Relaxed crystal structures

Cs2OsBrClF4 (Fmm2), relaxed in r2SCAN+rVV10:
{"group": "Fmm2", "cell": {"a": 9.622, "b": 10.299, "c": 8.315}, "sites": [["Cs", "8b", 0.25, 0.25, 0], ["Os", "4a", 0, 0, 0.2406], ["Br", "4a", 0, 0, 0.9416], ["Cl", "4a", 0, 0, 0.5225], ["F", "8c", 0, 0.1925, 0.2423], ["F", "8d", 0.1989, 0, 0.2411]]}

Cs2OsF6 (P-3m1), relaxed in r2SCAN+rVV10:
{"group": "P-3m1", "cell": {"a": 6.199, "c": 4.878}, "sites": [["Cs", "2d", "1/3", "2/3", 0.7071], ["Os", "1a", 0, 0, 0], ["F", "6i", 0.1518, 0.8482, 0.2201]]}

CsPd2F5 (Imma), relaxed in r2SCAN+rVV10:
{"group": "Imma", "cell": {"a": 6.349, "b": 7.916, "c": 10.614}, "sites": [["Cs", "4e", 0, 0.25, 0.613], ["Pd", "4a", 0, 0, 0], ["Pd", "4c", 0.25, 0.25, 0.25], ["F", "4e", 0, 0.25, 0.9162], ["F", "16j", 0.2598, 0.0735, 0.1196]]}

CsCu2F5 (I41md), relaxed in r2SCAN+rVV10:
{"group": "I4_1md", "cell": {"a": 7.177, "c": 9.907}, "sites": [["Cs", "4a", 0, 0, 0.54], ["Cu", "8b", 0, 0.2406, 0.1474], ["F", "4a", 0, 0, 0.2554], ["F", "16c", 0.1794, 0.203, 0.0101]]}

CsMn2F6 (P41212), relaxed in r2SCAN+rVV10:
{"group": "P4_12_12", "cell": {"a": 7.415, "c": 10.48}, "sites": [["Cs", "4a", 0.2402, 0.2402, 0], ["Mn", "8b", 0.0142, 0.2501, 0.3673], ["F", "4a", 0.5439, 0.5439, 0], ["F", "4a", 0.9298, 0.9298, 0], ["F", "8b", 0.0372, 0.5767, 0.7287], ["F", "8b", 0.2318, 0.7375, 0.9424]]}

CsMnPdF6 (P41), relaxed in r2SCAN+rVV10:
{"group": "P4_1", "cell": {"a": 7.425, "c": 10.607}, "sites": [["Cs", "4a", 0.727, 0.2377, 0.625], ["Pd", "4a", 0.0272, 0.2343, 0.0117], ["Mn", "4a", 0.5256, 0.2357, 0.9872], ["F", "4a", 0.7579, 0.2412, 0.9242], ["F", "4a", 0.7428, 0.3061, 0.3201], ["F", "4a", 1.0198, 0.0714, 0.1761], ["F", "4a", 0.5989, 0.4553, 0.1155], ["F", "4a", 0.9704, 0.4725, 0.1166], ["F", "4a", 0.5869, 0.0591, 0.101]]}

CsAgFeF6 (P41), relaxed in r2SCAN+rVV10:
{"group": "P4_1", "cell": {"a": 7.604, "c": 10.321}, "sites": [["Cs", "4a", 0.7082, 0.2195, 0.625], ["Ag", "4a", 0.0041, 0.2315, 0.0192], ["Fe", "4a", 0.5195, 0.2408, 0.9989], ["F", "4a", 0.725, 0.303, 0.9094], ["F", "4a", 0.8034, 0.3121, 0.3406], ["F", "4a", 0.0041, 0.069, 0.1837], ["F", "4a", 0.5772, 0.4049, 0.1424], ["F", "4a", 0.941, 0.4649, 0.1194], ["F", "4a", 0.6422, 0.0579, 0.0895]]}

CsCr2F6 (P212121), relaxed in r2SCAN+rVV10:
{"group": "P2_12_12_1", "cell": {"a": 7.137, "b": 7.39, "c": 10.304}, "sites": [["Cs", "4a", 0.0133, 0.2432, 0.3759], ["Cr", "4a", 0.0032, 0.5177, 0.7493], ["Cr", "4a", 0.2021, 0.2473, 0.0093], ["F", "4a", 0.0535, 0.751, 0.4213], ["F", "4a", 0.065, 0.2666, 0.7185], ["F", "4a", 0.1373, 0.0231, 0.9098], ["F", "4a", 0.1442, 0.5139, 0.904], ["F", "4a", 0.2171, 0.9515, 0.6615], ["F", "4a", 0.2275, 0.5747, 0.6509]]}

CsGaCrF6 (P41), relaxed in r2SCAN+rVV10:
{"group": "P4_1", "cell": {"a": 7.464, "c": 10.096}, "sites": [["Cs", "4a", 0.7152, 0.2203, 0.625], ["Cr", "4a", 0.0062, 0.2352, 0.0162], ["Ga", "4a", 0.5139, 0.2412, 0.9996], ["F", "4a", 0.73, 0.2713, 0.9159], ["F", "4a", 0.7727, 0.2981, 0.3358], ["F", "4a", 0.9801, 0.0692, 0.166], ["F", "4a", 0.5763, 0.4244, 0.1298], ["F", "4a", 0.9453, 0.4502, 0.1264], ["F", "4a", 0.6067, 0.0578, 0.11]]}

CsCuFeF6 (P41), relaxed in r2SCAN:
{"group": "P4_1", "cell": {"a": 7.441, "c": 10.112}, "sites": [["Cs", "4a", 0.756, 0.2425, 0.625], ["Cu", "4a", 0.0098, 0.2379, 0.0117], ["Fe", "4a", 0.513, 0.2376, -0.0023], ["F", "4a", 0.7431, 0.2231, 0.9202], ["F", "4a", 0.7417, 0.2879, 0.3316], ["F", "4a", 0.963, 0.0684, 0.1478], ["F", "4a", 0.5913, 0.4456, 0.1061], ["F", "4a", 0.9582, 0.4324, 0.1348], ["F", "4a", 0.584, 0.061, 0.1295]]}

CsCuFeF6 (P21), relaxed in r2SCAN+rVV10:
{"group": "P2_1", "cell": {"a": 7.335, "b": 10.038, "c": 7.382, "beta": 90.31}, "sites": [["Cs", "2a", 0.242, 0, 0.2445], ["Cs", "2a", 0.2549, 0.258, 0.7535], ["Cu", "2a", 0.0247, 0.3561, 0.2382], ["Cu", "2a", 0.2363, 0.6201, 0.9966], ["Fe", "2a", 0.2373, 0.6272, 0.4919], ["Fe", "2a", 0.4707, 0.8885, 0.7616], ["F", "2a", 0.0177, 0.7214, 0.9371], ["F", "2a", 0.0252, 0.7248, 0.5773], ["F", "2a", 0.0814, 0.4784, 0.4327], ["F", "2a", 0.0844, 0.472, 0.0389], ["F", "2a", 0.1995, 0.7034, 0.2618], ["F", "2a", 0.2351, 0.9633, 0.7645], ["F", "2a", 0.2826, 0.5531, 0.7223], ["F", "2a", 0.3092, 0.2937, 0.2514], ["F", "2a", 0.3937, 0.7675, 0.9532], ["F", "2a", 0.3944, 0.7827, 0.5458], ["F", "2a", 0.451, 0.5102, 0.0504], ["F", "2a", 0.4553, 0.5297, 0.4096]]}

CsAgCoF6 (P41), relaxed in r2SCAN:
{"group": "P4_1", "cell": {"a": 7.67, "c": 10.358}, "sites": [["Cs", "4a", 0.696, 0.2137, 0.625], ["Ag", "4a", 0.0088, 0.2353, 0.0182], ["Co", "4a", 0.518, 0.2427, 0.999], ["F", "4a", 0.7206, 0.2872, 0.9136], ["F", "4a", 0.7956, 0.3169, 0.3372], ["F", "4a", 0.9991, 0.076, 0.1813], ["F", "4a", 0.5764, 0.4123, 0.1377], ["F", "4a", 0.9407, 0.4619, 0.1206], ["F", "4a", 0.6295, 0.055, 0.0952]]}

CsCuCrF6 (P41), relaxed in r2SCAN:
{"group": "P4_1", "cell": {"a": 7.375, "c": 10.103}, "sites": [["Cs", "4a", 0.7537, 0.2352, 0.625], ["Cu", "4a", 0.0123, 0.2436, 0.007], ["Cr", "4a", 0.5125, 0.2437, 0.9997], ["F", "4a", 0.7466, 0.2382, 0.9253], ["F", "4a", 0.7402, 0.2813, 0.3284], ["F", "4a", 0.9625, 0.0702, 0.1357], ["F", "4a", 0.582, 0.4465, 0.1137], ["F", "4a", 0.9511, 0.4468, 0.1377], ["F", "4a", 0.5721, 0.0652, 0.13]]}

CsMnFeF6 (P41), relaxed in r2SCAN:
{"group": "P4_1", "cell": {"a": 7.431, "c": 10.484}, "sites": [["Cs", "4a", 0.7442, 0.24, 0.625], ["Mn", "4a", 0.0176, 0.2463, 0.0128], ["Fe", "4a", 0.518, 0.2476, 0.9939], ["F", "4a", 0.7638, 0.2368, 0.9331], ["F", "4a", 0.7201, 0.2822, 0.3175], ["F", "4a", 0.9824, 0.0807, 0.165], ["F", "4a", 0.5877, 0.4625, 0.0989], ["F", "4a", 0.9512, 0.4577, 0.1316], ["F", "4a", 0.568, 0.0712, 0.1237]]}

CsCuCoF6 (P21), relaxed in r2SCAN+rVV10:
{"group": "P2_1", "cell": {"a": 7.233, "b": 10.074, "c": 7.274, "beta": 90.25}, "sites": [["Cs", "2a", 0.2352, 0, 0.2509], ["Cs", "2a", 0.2577, 0.7421, 0.749], ["Cu", "2a", 0.2603, 0.3683, 0.0005], ["Cu", "2a", 0.4785, 0.1024, 0.7586], ["Co", "2a", 0.0252, 0.6317, 0.2404], ["Co", "2a", 0.2617, 0.3701, 0.5027], ["F", "2a", 0.0436, 0.2676, 0.5796], ["F", "2a", 0.0481, 0.2593, 0.9495], ["F", "2a", 0.0975, 0.5209, 0.4527], ["F", "2a", 0.1001, 0.5154, 0.0332], ["F", "2a", 0.1951, 0.0419, 0.7603], ["F", "2a", 0.2262, 0.2996, 0.2715], ["F", "2a", 0.2606, 0.702, 0.2368], ["F", "2a", 0.2994, 0.4422, 0.7323], ["F", "2a", 0.4194, 0.2223, 0.9555], ["F", "2a", 0.4244, 0.2207, 0.5609], ["F", "2a", 0.4772, 0.4719, 0.0571], ["F", "2a", 0.4841, 0.4676, 0.4227]]}
